Relaxed structures from a DFT study of C on Ga's site in GaAl7N8 (Cm)

They can include metastable forms and reference structures, such as a clean host or a free molecule. Learned potentials proposed many of the starting structures, and made any amorphous part.

A periodic cell (Al28CGa3N32, charge +1), relaxed in HSE06:
64
Lattice="-5.0094 -6.2314 -5.3961 5.0094 -6.2314 5.3961 -5.0098 -6.2314 5.3975" pbc="T T T"
Al -5.018 -7.713 -2.724
N -4.397 -9.29 -1.871
Al -2.496 -9.316 -1.814
N -4.408 -6.221 -1.775
Al -2.501 -6.221 -1.802
Al -2.496 -3.126 -1.814
N -6.85 -12.452 0.003
N -1.574 -12.453 0.002
C -0.013 -12.454 0.003
N -6.977 -9.362 0.014
Ga -4.999 -9.327 0.009
N -1.903 -9.323 -0.005
N -1.949 -6.22 0.003
Ga 0.001 -6.22 0.004
N -1.903 -3.118 -0.005
N 0.5 -11.169 0.742
N 0.499 -1.271 0.741
Al -7.531 -10.953 0.87
N -4.317 -10.936 0.89
Al -2.407 -10.894 0.897
N 0.605 -7.86 0.925
Al -2.499 -7.772 0.923
Al -2.499 -4.669 0.923
N 0.605 -4.581 0.926
N -4.402 -7.728 0.986
N -6.923 -13.998 2.663
Al -4.994 -14.001 2.672
N -1.89 -14.008 2.706
Al -0.008 -10.959 2.672
N -6.923 -10.907 2.664
Al -4.994 -10.903 2.672
N -1.89 -10.897 2.706
N -1.915 -7.758 2.729
Al 0.01 -7.783 2.714
N -1.915 -4.683 2.729
Al 0.01 -4.659 2.715
Al -5.02 -7.783 2.781
N 0.612 -9.383 3.525
N -4.409 -15.552 3.592
Al -2.503 -15.565 3.596
N -4.394 -12.452 3.558
Al -2.498 -12.452 3.606
N -4.409 -9.353 3.592
Al -2.503 -9.339 3.596
N 0.668 -6.221 3.607
Al 2.588 -6.221 3.602
Al -2.51 -6.221 3.664
N -4.502 -6.221 3.923
Al -5.02 -15.615 5.364
N -1.918 -12.452 5.413
Al -0.005 -12.452 5.427
Al -5.02 -9.29 5.363
N -1.968 -9.311 5.41
Ga 0.01 -9.345 5.405
Al 0.043 -6.221 5.387
Al -2.503 -14.02 6.314
Al -2.503 -10.884 6.314
Al 2.602 -7.779 6.294
Al -2.522 -7.72 6.266
N 0.692 -7.737 6.287
N 0.607 -10.944 6.382
N -1.894 -14.018 8.111
N -1.893 -10.886 8.111
Al -0.01 -10.891 8.178

A periodic cell (Al28CGa3N32, net moment 1 μB), relaxed in HSE06:
64
Lattice="-5.0094 -6.2314 -5.3961 5.0094 -6.2314 5.3961 -5.0098 -6.2314 5.3975" pbc="T T T"
Al -5.02 -7.687 -2.755
N -4.389 -9.275 -1.901
Al -2.489 -9.314 -1.814
N -4.398 -6.199 -1.783
Al -2.494 -6.206 -1.809
Al -2.499 -3.131 -1.804
N -6.883 -12.417 0.026
Al -4.989 -12.438 0.006
N -6.916 -9.322 -0.007
Ga -4.966 -9.337 -0.014
N -1.887 -9.313 -0.017
Al 0.036 -9.319 0.041
N -1.961 -6.22 0.005
Ga -0.006 -6.191 -0.003
N -1.918 -3.148 0.007
N 0.475 -1.385 0.691
Al -7.562 -10.864 0.916
N -4.259 -10.946 0.878
Al -2.306 -10.912 0.879
Al -2.487 -7.781 0.923
N 0.613 -7.745 0.937
Al -2.52 -4.683 0.935
N 0.603 -4.586 0.93
N 0.651 -10.713 1.004
N -4.385 -7.739 0.954
N -6.932 -13.994 2.659
Al -5.002 -14.003 2.699
N -1.891 -14.006 2.691
N -6.864 -10.899 2.696
Al -4.96 -10.914 2.658
N -1.869 -10.895 2.71
Al 0.041 -10.862 2.693
Al -5.031 -7.832 2.726
N -1.913 -7.757 2.736
Al 0.011 -7.771 2.725
N -1.929 -4.688 2.736
Al -0.001 -4.651 2.714
N -4.408 -15.55 3.615
Al -2.5 -15.561 3.605
N -4.373 -12.455 3.56
Al -2.475 -12.444 3.6
N -4.394 -9.371 3.578
Al -2.493 -9.346 3.592
N 0.615 -9.316 3.633
N 0.639 -6.206 3.617
Al 2.539 -6.246 3.568
Al -2.528 -6.227 3.682
N -4.527 -6.323 3.848
C -5.215 -6.734 5.105
Al -5.036 -9.341 5.344
N 3.392 -6.35 5.324
Al 0.002 -12.451 5.417
N -1.905 -12.435 5.409
N -1.98 -9.304 5.419
Ga -0.01 -9.336 5.453
Al -2.502 -14.007 6.294
Al -2.505 -10.881 6.315
Al 2.55 -7.821 6.296
Al -2.546 -7.704 6.259
N 0.658 -7.726 6.32
N 0.591 -10.954 6.413
N -1.907 -14.035 8.087
N -1.903 -10.898 8.118
Al -0.02 -10.91 8.221

A periodic cell (Al28CGa3N32, charge -1), relaxed in HSE06:
64
Lattice="-5.0094 -6.2314 -5.3961 5.0094 -6.2314 5.3961 -5.0098 -6.2314 5.3975" pbc="T T T"
Al -5.009 -7.682 -2.762
N -4.389 -9.272 -1.886
Al -2.492 -9.313 -1.804
N -4.404 -6.199 -1.756
Al -2.502 -6.205 -1.802
Al -2.51 -3.122 -1.805
N -6.869 -12.411 0.027
Al -4.981 -12.436 -0.002
N -6.914 -9.326 -0.012
Ga -4.957 -9.325 0.01
N -1.883 -9.314 -0.01
N -1.965 -6.226 0.009
Ga -0.007 -6.158 0
N -1.948 -3.158 0.007
N 0.536 -1.37 0.764
N -4.246 -10.953 0.869
Al -7.567 -10.867 0.916
Al -2.266 -10.945 0.866
Al -2.505 -7.785 0.938
N 0.611 -7.729 0.922
Al -2.52 -4.682 0.934
N 0.591 -4.541 0.903
N 0.651 -10.692 1.015
N -4.402 -7.743 1.006
Al -4.947 -10.918 2.647
N -6.927 -13.993 2.673
Al -5.005 -14.003 2.699
N -1.891 -14.006 2.687
N -6.861 -10.9 2.7
N -1.853 -10.906 2.71
Al 0.048 -10.867 2.7
N -1.897 -7.759 2.737
Al 0.017 -7.765 2.713
N -1.924 -4.682 2.732
Al -0.001 -4.63 2.69
Al -5.061 -7.815 2.863
Al -2.498 -15.56 3.601
N -4.408 -15.543 3.613
N -4.375 -12.459 3.558
Al -2.475 -12.447 3.597
N -4.352 -9.414 3.555
Al -2.479 -9.354 3.588
N 0.605 -9.312 3.633
Al 2.525 -6.252 3.574
N 0.625 -6.192 3.6
Al -2.532 -6.222 3.682
N -4.473 -6.262 3.83
C -5.279 -7.018 4.947
Al -5.062 -9.21 5.293
N 3.372 -6.369 5.308
Al -4.971 -15.541 5.438
N -1.912 -12.43 5.408
N -1.963 -9.301 5.417
Al 0 -12.461 5.45
Ga -0.003 -9.34 5.459
Al -2.504 -14.008 6.286
Al -2.52 -10.866 6.311
Al 2.544 -7.815 6.281
Al -2.544 -7.7 6.265
N 0.652 -7.725 6.323
N 0.592 -10.952 6.42
N -1.941 -14.034 8.068
N -1.911 -10.896 8.122
Al -0.016 -10.921 8.234

A periodic cell (Al28CGa3N32, charge +1), relaxed in DD-RSH-CAM:
64
Lattice="-5.0094 -6.2314 -5.3961 5.0094 -6.2314 5.3961 -5.0098 -6.2314 5.3975" pbc="T T T"
Al -5.02 -7.712 -2.723
N -4.396 -9.289 -1.874
Al -2.496 -9.315 -1.815
N -4.41 -6.221 -1.774
Al -2.503 -6.221 -1.801
Al -2.495 -3.126 -1.815
N -6.848 -12.452 0.003
N -1.575 -12.453 0.002
C -0.013 -12.454 0.003
N -6.978 -9.363 0.013
Ga -4.997 -9.328 0.009
N -1.904 -9.323 -0.005
N -1.951 -6.22 0.003
Ga 0.002 -6.22 0.003
N -1.904 -3.118 -0.005
N 0.5 -11.17 0.742
N 0.499 -1.271 0.741
Al -7.53 -10.954 0.87
N -4.316 -10.938 0.892
Al -2.407 -10.893 0.899
N 0.605 -7.862 0.925
Al -2.5 -7.77 0.924
Al -2.5 -4.67 0.924
N 0.606 -4.579 0.926
N -4.402 -7.727 0.988
N -6.923 -13.997 2.663
Al -4.993 -14 2.672
N -1.89 -14.008 2.706
Al -0.01 -10.961 2.673
N -6.922 -10.908 2.664
Al -4.993 -10.905 2.672
N -1.89 -10.896 2.706
N -1.915 -7.759 2.729
Al 0.011 -7.785 2.713
N -1.915 -4.683 2.73
Al 0.011 -4.657 2.713
Al -5.021 -7.785 2.781
N 0.614 -9.384 3.522
N -4.41 -15.552 3.592
Al -2.504 -15.565 3.597
N -4.393 -12.452 3.556
Al -2.498 -12.452 3.606
N -4.41 -9.353 3.592
Al -2.504 -9.339 3.597
N 0.668 -6.221 3.606
Al 2.589 -6.22 3.599
Al -2.507 -6.221 3.665
N -4.502 -6.221 3.923
Al -5.022 -15.615 5.362
N -1.919 -12.452 5.414
Al -0.005 -12.452 5.43
Al -5.022 -9.29 5.361
N -1.969 -9.31 5.41
Ga 0.012 -9.345 5.405
Al 0.045 -6.221 5.388
Al -2.504 -14.022 6.313
Al -2.504 -10.882 6.313
Al 2.602 -7.78 6.295
Al -2.52 -7.718 6.265
N 0.693 -7.735 6.288
N 0.607 -10.946 6.384
N -1.894 -14.018 8.111
N -1.893 -10.886 8.111
Al -0.012 -10.889 8.178

A periodic cell (Al28CGa3N32, net moment 1 μB), relaxed in DD-RSH-CAM:
64
Lattice="-5.0094 -6.2314 -5.3961 5.0094 -6.2314 5.3961 -5.0098 -6.2314 5.3975" pbc="T T T"
Al -5.024 -7.691 -2.756
N -4.387 -9.278 -1.905
Al -2.489 -9.313 -1.811
N -4.408 -6.201 -1.784
Al -2.503 -6.205 -1.809
Al -2.504 -3.129 -1.805
N -6.879 -12.415 0.026
Al -4.983 -12.44 0.007
N -6.915 -9.323 -0.008
Ga -4.963 -9.333 -0.017
N -1.883 -9.315 -0.012
N -1.959 -6.221 0.001
Ga -0.003 -6.191 0
N -1.917 -3.148 0.006
N 0.475 -1.387 0.689
Al -7.562 -10.861 0.919
N -4.264 -10.945 0.879
Al -2.311 -10.914 0.884
Al -2.489 -7.778 0.921
N 0.613 -7.746 0.938
Al -2.518 -4.686 0.933
N 0.608 -4.584 0.926
N 0.654 -10.705 1.011
N -4.385 -7.74 0.957
N -6.933 -13.992 2.662
Al -5.002 -14.002 2.698
N -1.894 -14.006 2.691
N -6.865 -10.899 2.699
Al -4.962 -10.916 2.658
N -1.87 -10.893 2.714
Al 0.04 -10.859 2.694
Al -5.032 -7.831 2.727
N -1.911 -7.759 2.734
Al 0.015 -7.769 2.725
N -1.929 -4.688 2.736
Al 0 -4.649 2.707
N -4.41 -15.551 3.613
Al -2.502 -15.562 3.607
N -4.377 -12.455 3.56
Al -2.48 -12.444 3.599
N -4.399 -9.373 3.577
Al -2.498 -9.344 3.595
N 0.612 -9.315 3.631
N 0.638 -6.201 3.615
Al 2.539 -6.249 3.569
Al -2.525 -6.229 3.683
N -4.528 -6.325 3.846
C -5.214 -6.737 5.103
Al -5.035 -9.34 5.344
N 3.393 -6.352 5.321
Al -4.968 -15.55 5.44
Al 0.005 -12.451 5.422
N -1.904 -12.437 5.407
N -1.979 -9.303 5.42
Ga -0.006 -9.335 5.453
Al -2.504 -14.01 6.294
Al -2.503 -10.88 6.315
Al 2.552 -7.82 6.294
Al -2.542 -7.702 6.258
N 0.661 -7.727 6.322
N 0.595 -10.954 6.414
N -1.906 -14.036 8.085
N -1.905 -10.898 8.122
Al -0.023 -10.911 8.219

A periodic cell (Al28CGa3N32, charge -1), relaxed in DD-RSH-CAM:
64
Lattice="-5.0094 -6.2314 -5.3961 5.0094 -6.2314 5.3961 -5.0098 -6.2314 5.3975" pbc="T T T"
Al -5.01 -7.682 -2.763
N -4.387 -9.271 -1.888
Al -2.49 -9.313 -1.805
N -4.404 -6.198 -1.758
Al -2.502 -6.206 -1.801
N -6.87 -12.41 0.027
Al -4.982 -12.437 -0.001
N -6.916 -9.325 -0.012
Ga -4.957 -9.323 0.009
N -1.884 -9.314 -0.009
Al 0.039 -9.308 0.042
N -1.966 -6.224 0.01
Ga -0.005 -6.16 -0.001
N -1.95 -3.158 0.007
N 0.534 -1.377 0.761
N -4.25 -10.955 0.871
Al -7.565 -10.865 0.917
Al -2.27 -10.943 0.867
Al -2.504 -7.783 0.938
N 0.612 -7.731 0.924
Al -2.519 -4.682 0.935
N 0.593 -4.542 0.904
N 0.656 -10.683 1.022
N -4.4 -7.74 1.005
Al -4.947 -10.919 2.649
N -6.926 -13.992 2.673
Al -5.002 -14.003 2.7
N -1.891 -14.007 2.687
N -6.862 -10.9 2.702
N -1.852 -10.905 2.709
Al 0.048 -10.864 2.701
N -1.898 -7.759 2.737
Al 0.017 -7.764 2.714
N -1.923 -4.682 2.732
Al 0 -4.629 2.69
Al -5.062 -7.818 2.861
Al -2.498 -15.56 3.602
N -4.407 -15.544 3.614
N -4.373 -12.459 3.556
Al -2.474 -12.447 3.596
N -4.353 -9.415 3.555
Al -2.481 -9.353 3.587
Al 2.499 -9.353 3.591
N 0.606 -9.31 3.631
Al 2.527 -6.253 3.572
N 0.627 -6.192 3.602
Al -2.531 -6.222 3.684
N -4.474 -6.268 3.826
C -5.282 -7.024 4.944
Al -5.064 -9.213 5.291
N 3.367 -6.372 5.306
N -1.912 -12.43 5.407
N -1.965 -9.301 5.416
Al 0 -12.46 5.45
Ga -0.002 -9.339 5.458
Al -2.504 -14.007 6.288
Al -2.519 -10.865 6.311
Al 2.545 -7.817 6.282
Al -2.544 -7.699 6.264
N 0.654 -7.724 6.324
N 0.594 -10.953 6.421
N -1.941 -14.035 8.068
N -1.911 -10.896 8.121
Al -0.017 -10.921 8.234
